Relaxed crystal structures

Ca2In2SeS4 (P-3m1), relaxed in r2SCAN+rVV10:
{"group": "P-3m1", "cell": {"a": 4.057, "c": 16.147}, "sites": [["Ca", "2d", "1/3", "2/3", 0.1085], ["In", "2d", "1/3", "2/3", 0.6531], ["Se", "1a", 0, 0, 0], ["S", "2d", "1/3", "2/3", 0.4096], ["S", "2d", "1/3", "2/3", 0.8]]}

Mg2Ga2TeS4 (P-3m1), relaxed in r2SCAN+rVV10:
{"group": "P-3m1", "cell": {"a": 3.816, "c": 15.633}, "sites": [["Mg", "2d", "1/3", "2/3", 0.1206], ["Ga", "2d", "1/3", "2/3", 0.6587], ["Te", "1a", 0, 0, 0], ["S", "2d", "1/3", "2/3", 0.3995], ["S", "2d", "1/3", "2/3", 0.7999]]}

Ca2Ga2SeS4 (P-3m1), relaxed in r2SCAN+rVV10:
{"group": "P-3m1", "cell": {"a": 3.877, "c": 15.976}, "sites": [["Ca", "2d", "1/3", "2/3", 0.1127], ["Ga", "2d", "1/3", "2/3", 0.6531], ["Se", "1a", 0, 0, 0], ["S", "2d", "1/3", "2/3", 0.4036], ["S", "2d", "1/3", "2/3", 0.7894]]}

Sr2In2S5 (P-3m1), relaxed in r2SCAN+rVV10:
{"group": "P-3m1", "cell": {"a": 4.138, "c": 16.32}, "sites": [["Sr", "2d", "1/3", "2/3", 0.1091], ["In", "2d", "1/3", "2/3", 0.6452], ["S", "1a", 0, 0, 0], ["S", "2d", "1/3", "2/3", 0.4135], ["S", "2d", "1/3", "2/3", 0.7903]]}
